Relaxed crystal structures

Sc6Fe2Hg (Immm), relaxed in r2SCAN:
{"group": "Immm", "cell": {"a": 8.898, "b": 8.825, "c": 9.444}, "sites": [["Sc", "8l", 0, 0.2928, 0.2409], ["Sc", "8m", 0.2052, 0, 0.1832], ["Sc", "8n", 0.284, 0.313, 0], ["Fe", "4g", 0, 0.1279, 0], ["Fe", "4i", 0, 0, 0.383], ["Hg", "2b", 0, 0.5, 0.5], ["Hg", "2d", 0.5, 0, 0.5]]}

Sc6Co2H (P21/c), relaxed in r2SCAN:
{"group": "P2_1/c", "cell": {"a": 5.795, "b": 6.408, "c": 10.423, "beta": 123.56}, "sites": [["Sc", "4e", 0.1134, 0.1727, 0.4361], ["Sc", "4e", 0.2579, 0.6765, 0.4332], ["Sc", "4e", 0.3778, 0.0435, 0.2526], ["Co", "4e", 0.2085, 0.1068, 0.7446], ["H", "2a", 0, 0, 0]]}

Sc6FeTe2 (P-62m), no spin, relaxed in r2SCAN:
{"group": "P-62m", "cell": {"a": 7.689, "c": 3.804}, "sites": [["Sc", "3f", 0.3833, 0, 0], ["Sc", "3g", 0.768, 0, 0.5], ["Fe", "1a", 0, 0, 0], ["Te", "2d", "1/3", "2/3", 0.5]]}

Sc6Fe2Cd (Immm), relaxed in r2SCAN:
{"group": "Immm", "cell": {"a": 8.9, "b": 8.875, "c": 9.514}, "sites": [["Sc", "8l", 0, 0.2905, 0.239], ["Sc", "8m", 0.2055, 0, 0.1855], ["Sc", "8n", 0.2853, 0.3121, 0], ["Fe", "4g", 0, 0.1277, 0], ["Fe", "4i", 0, 0, 0.3839], ["Cd", "2b", 0, 0.5, 0.5], ["Cd", "2d", 0.5, 0, 0.5]]}
